Relaxed surfaces of SnInSi4Nb12C6 (P-6)

Miller indices refer to the conventional cell with roughly a = 5.6 Å, c = 12.9 Å. A slab's termination, or an adsorbate's site, needn't be the most stable one. Unless it was free, the lattice is the bulk crystal's, which may come from another functional.

A (0001) slab (6 C, 1 In, 12 Nb, 4 Si and 1 Sn atoms), relaxed in r2SCAN with the first 9 atoms held:
24
Lattice="5.5753 0 0 -2.7876 4.8283 0 0 0 27.7708" pbc="T T F"
Nb 0 0 11.99
Nb 2.788 1.609 12.001
Nb 0 3.219 11.978
Si 1.861 0.003 13.885
Si 4.642 1.61 13.885
Si 1.86 3.215 13.885
Nb 0 0 15.781
Nb 2.788 1.609 15.77
Nb 0 3.219 15.792
Sn 0 0 7.256
In 0 3.219 7.261
Nb 1.864 0.018 9.637
Nb 4.627 1.605 9.637
Nb 1.871 3.205 9.637
C 0.9 1.603 10.767
C -1.85 3.247 10.767
C 0.95 4.806 10.767
C 3.695 0.038 17.019
C 0.973 1.609 17.019
C 3.695 3.181 17.019
Nb 1.867 0.02 18.161
Nb 4.625 1.606 18.161
Nb 1.872 3.202 18.161
Si 2.788 1.609 19.951

A (11-20) slab (24 C, 4 In, 48 Nb, 16 Si and 4 Sn atoms), relaxed in r2SCAN with the first 48 atoms held:
96
Lattice="9.6566 0 0 0 12.9908 0 0 0 26.8641" pbc="T T F"
Sn 0 0 11.111
In 3.219 0 11.111
Si 6.438 0 11.111
Nb 0 4.6 11.111
Nb 3.219 4.588 11.111
Nb 6.438 4.611 11.111
Nb 0 8.391 11.111
Nb 3.219 8.402 11.111
Nb 6.438 8.38 11.111
C 1.614 3.392 12.019
C 4.808 3.392 12.047
C 1.614 9.599 12.019
C 4.808 9.599 12.047
C 8.063 3.392 12.055
C 8.063 9.599 12.055
Nb 6.426 2.225 12.917
Nb 6.426 10.766 12.917
Nb 0.051 2.225 12.986
Nb 3.179 2.225 13.006
Si 0.003 6.495 12.972
Si 3.215 6.495 12.971
Si 6.438 6.495 12.965
Nb 0.051 10.766 12.986
Nb 3.179 10.766 13.006
Si 1.609 0 13.899
Sn 4.828 0 13.899
In 8.047 0 13.899
Nb 1.609 4.611 13.899
Nb 4.828 4.6 13.899
Nb 8.047 4.588 13.899
Nb 1.609 8.38 13.899
Nb 4.828 8.391 13.899
Nb 8.047 8.402 13.899
C 3.235 3.392 14.842
C 6.442 3.392 14.807
C 9.636 3.392 14.835
C 3.235 9.599 14.842
C 6.442 9.599 14.807
C 9.636 9.599 14.835
Nb 1.598 2.225 15.705
Nb 1.598 10.766 15.705
Nb 4.88 2.225 15.774
Nb 8.007 2.225 15.793
Si 1.61 6.495 15.753
Si 4.832 6.495 15.76
Si 8.043 6.495 15.759
Nb 4.88 10.766 15.774
Nb 8.007 10.766 15.793
Si 3.264 6.495 7.609
Si 6.453 6.495 7.593
Si 9.596 6.495 7.605
Nb 1.607 4.617 8.469
Nb 4.839 4.57 8.479
Nb 8.039 4.558 8.483
Nb 1.607 8.374 8.469
Nb 4.839 8.421 8.479
Nb 8.039 8.433 8.483
C 3.229 3.309 9.204
C 6.437 3.287 9.196
C 9.647 3.308 9.198
C 3.229 9.682 9.204
C 6.437 9.704 9.196
C 9.647 9.683 9.198
Nb 4.86 2.238 10.245
Nb 1.606 2.289 10.198
Si 1.611 6.495 10.172
Si 4.83 6.495 10.156
Si 8.044 6.495 10.154
Nb 1.606 10.702 10.198
Nb 4.86 10.753 10.245
Nb 8.018 2.234 10.258
Nb 8.018 10.757 10.258
In 3.249 0 16.621
Sn 9.622 0 16.627
Si 6.424 0 16.697
Nb 3.225 4.536 16.658
Nb 6.442 4.541 16.668
Nb 9.644 4.539 16.66
Nb 6.442 8.449 16.668
Nb 3.225 8.455 16.658
Nb 9.644 8.452 16.66
C 4.827 3.428 17.694
C 8.047 3.421 17.703
C 1.607 3.458 17.671
C 1.607 9.532 17.671
C 4.827 9.563 17.694
C 8.047 9.57 17.703
Nb 6.419 2.091 18.289
Nb 6.419 10.899 18.289
Nb 0.055 2.165 18.353
Nb 3.175 2.186 18.363
Nb 0.055 10.825 18.353
Nb 3.175 10.804 18.363
Si 1.619 0 19.189
Sn 4.727 0 19.541
In 8.113 0 19.614

A (11-21) slab (24 C, 4 In, 48 Nb, 16 Si and 4 Sn atoms), relaxed in r2SCAN with the first 39 atoms held:
96
Lattice="9.6566 0 0 4.8283 13.2865 0 0 0 26.618" pbc="T T F"
C 8.063 1.949 11.3
C 1.614 1.956 11.265
C 4.808 1.95 11.293
Nb 3.219 7.046 11.429
Nb 6.438 7.023 11.424
Nb 9.657 7.035 11.426
Nb 6.426 0.627 11.898
Nb 3.179 0.608 11.985
Nb 9.708 0.612 11.965
Si 6.438 11.532 12.391
Sn 9.657 11.532 12.391
In 12.875 11.532 12.391
C 4.808 8.019 12.595
C 8.063 8.017 12.602
C 11.27 8.025 12.567
Si 3.215 4.791 12.847
Si 6.438 4.792 12.841
Si 9.66 4.791 12.848
Nb 4.828 2.743 13.356
Nb 8.047 2.732 13.354
Nb 1.609 2.754 13.359
Nb 6.426 8.978 13.69
Nb 9.708 8.963 13.757
Nb 12.836 8.959 13.777
C 3.235 1.364 14.025
C 6.442 1.372 13.991
C 9.636 1.366 14.018
Nb 11.266 6.438 14.149
Nb 4.828 6.45 14.152
Nb 8.047 6.461 14.154
Nb 1.598 0.042 14.624
Nb 4.88 0.028 14.691
Nb 8.007 0.023 14.71
Sn 4.828 10.947 15.117
In 8.047 10.947 15.117
Si 11.266 10.947 15.117
C 3.235 7.432 15.328
C 6.442 7.44 15.293
C 9.636 7.434 15.32
Si 3.227 5.9 7.586
Si 6.726 5.904 7.594
Si 9.374 5.905 7.594
Nb 8.051 3.711 8.035
Nb 1.587 3.928 8.085
Nb 4.852 3.918 8.087
C 6.418 2.431 8.521
C 9.682 2.425 8.524
C 3.226 2.515 8.517
Nb 4.852 7.529 8.828
Nb 11.241 7.517 8.818
Nb 8.046 7.758 8.87
Nb 8.022 1.149 9.322
Nb 1.624 1.241 9.257
Nb 4.847 1.22 9.287
In 8.136 11.994 9.414
Sn 4.773 12.033 9.48
Si 11.281 12.251 9.675
C 3.224 8.624 9.778
C 6.407 8.697 9.829
C 9.682 8.703 9.831
Si 8.048 5.414 9.986
Si 4.824 5.378 10.144
Si 11.27 5.381 10.14
Nb 9.648 3.352 10.649
Nb 3.219 3.346 10.675
Nb 6.449 3.367 10.651
Nb 11.279 9.547 10.913
Nb 4.843 9.532 10.985
Nb 8.011 9.564 11.065
Si 1.602 4.185 15.695
Si 4.884 4.187 15.716
Si 8.003 4.191 15.713
Nb 3.239 2.095 16.05
Nb 6.445 2.067 16.066
Nb 9.632 2.09 16.052
Nb 11.26 8.525 16.415
Nb 4.875 8.453 16.455
Nb 8.019 8.454 16.472
C 4.843 0.774 16.825
C 8.036 0.776 16.844
C 1.613 0.851 16.829
Nb 3.225 5.954 16.825
Nb 9.651 5.959 16.84
Nb 6.45 6.002 16.91
Nb 11.262 12.622 17.112
Nb 4.879 12.751 17.201
Nb 8.009 12.768 17.224
Si 6.458 10.603 17.856
C 11.268 6.856 18.028
C 4.802 6.867 18.09
C 8.068 6.868 18.115
Sn 9.495 10.532 18.424
In 13.038 10.511 18.429
Nb 6.421 8.227 18.78
Nb 3.205 7.768 19.008
Nb 9.676 7.85 18.966

A (21-30) slab (36 C, 6 In, 72 Nb, 24 Si and 6 Sn atoms), relaxed in r2SCAN with the first 64 atoms held:
144
Lattice="12.9908 0 0 0 14.7507 0 0 0 27.5521" pbc="T T F"
Si 6.495 3.859 11.648
Sn 0 13.697 11.646
Nb 4.6 13.697 11.646
Nb 8.391 13.697 11.646
Nb 2.225 3.81 11.652
Nb 10.766 3.81 11.652
C 3.392 8.799 11.656
C 9.599 8.799 11.656
Nb 2.225 7.045 12.205
Si 6.495 7.024 12.25
Nb 10.766 7.045 12.205
C 3.392 11.941 12.232
C 9.599 11.941 12.232
Si 0 2.107 12.254
Nb 4.611 2.107 12.254
Nb 8.38 2.107 12.254
C 3.392 0.333 12.873
C 9.599 0.333 12.873
In 0 5.268 12.862
Nb 4.588 5.268 12.862
Nb 8.402 5.268 12.862
Nb 2.225 10.217 12.905
Si 6.495 10.189 12.865
Nb 10.766 10.217 12.905
C 3.392 3.531 13.481
C 9.599 3.531 13.481
Sn 0 8.429 13.471
Nb 4.6 8.429 13.471
Nb 8.391 8.429 13.471
Nb 2.225 13.292 13.477
Si 6.495 13.342 13.473
Nb 10.766 13.292 13.477
Nb 2.225 1.777 14.03
Nb 10.766 1.777 14.03
Si 6.495 1.756 14.075
C 3.392 6.673 14.057
C 9.599 6.673 14.057
Si 0 11.59 14.079
Nb 4.611 11.59 14.079
Nb 8.38 11.59 14.079
In 0 0 14.687
Nb 4.588 0 14.687
Nb 8.402 0 14.687
Nb 2.225 4.949 14.73
Si 6.495 4.921 14.69
Nb 10.766 4.949 14.73
C 3.392 9.815 14.698
C 9.599 9.815 14.698
Sn 0 3.161 15.296
Nb 4.6 3.161 15.296
Nb 8.391 3.161 15.296
Nb 2.225 8.024 15.302
Nb 10.766 8.024 15.302
Si 6.495 8.074 15.298
C 3.392 13.014 15.306
C 9.599 13.014 15.306
C 3.392 1.405 15.882
C 9.599 1.405 15.882
Si 0 6.322 15.904
Nb 4.611 6.322 15.904
Nb 8.38 6.322 15.904
Si 6.495 11.239 15.9
Nb 2.225 11.26 15.854
Nb 10.766 11.26 15.854
Si 6.495 11.092 7.466
Si 6.495 14.353 8.121
Nb 4.523 9.526 8.21
Nb 8.467 9.526 8.21
C 3.332 7.828 8.704
C 9.659 7.828 8.704
Si 6.495 2.982 8.77
Nb 4.666 12.617 8.755
Nb 8.325 12.617 8.755
C 3.323 10.904 9.153
C 9.668 10.904 9.153
Nb 4.648 1.029 9.357
Nb 8.343 1.029 9.357
Si 6.495 5.578 9.388
Nb 2.18 6.221 9.356
Nb 10.811 6.221 9.356
Sn 0 4.399 9.72
Si 6.495 9.139 9.735
C 3.357 14.089 9.753
C 9.634 14.089 9.753
Nb 4.449 4.129 9.927
Nb 8.541 4.129 9.927
Nb 2.209 9.152 9.938
Nb 10.782 9.152 9.938
Si 0 7.478 10.319
C 3.307 2.397 10.369
C 9.684 2.397 10.369
Nb 4.668 7.352 10.39
Nb 8.323 7.352 10.39
Nb 2.326 12.314 10.425
Nb 10.665 12.314 10.425
Si 6.495 12.299 10.457
In 0 10.689 10.902
Nb 2.25 0.703 11.095
Si 6.495 0.696 11.053
Nb 10.741 0.703 11.095
C 3.368 5.641 11.055
C 9.622 5.641 11.055
Nb 4.621 10.535 11.074
Nb 8.37 10.535 11.074
In 0 9.462 16.448
C 3.35 4.569 16.519
C 9.64 4.569 16.519
Nb 4.538 9.483 16.485
Nb 8.453 9.483 16.485
Nb 2.22 14.438 16.5
Nb 10.77 14.438 16.5
Si 6.495 14.283 16.576
Nb 2.157 2.764 17.111
Nb 10.834 2.764 17.111
Nb 4.527 12.631 17.084
Nb 8.464 12.631 17.084
Sn 0 12.739 17.083
C 3.434 7.747 17.204
C 9.557 7.747 17.204
Si 6.495 2.914 17.283
Nb 4.6 1.007 17.645
Nb 8.391 1.007 17.645
Nb 2.126 6.101 17.56
Nb 10.865 6.101 17.56
Si 0 1.274 17.833
Si 6.495 5.462 17.782
C 3.451 10.856 17.777
C 9.54 10.856 17.777
Nb 2.173 9.202 18.177
Nb 10.818 9.202 18.177
Nb 4.383 4.061 18.28
Nb 8.607 4.061 18.28
C 3.45 13.996 18.374
C 9.541 13.996 18.374
In 0 4.305 18.52
Nb 2.172 12.254 18.733
Nb 10.818 12.254 18.733
C 3.375 2.276 18.84
C 9.616 2.276 18.84
Sn 0 7.485 19.1
Nb 2.102 0.646 19.176
Nb 10.889 0.646 19.176
Si 0 10.69 19.3
In 0 13.596 20.31
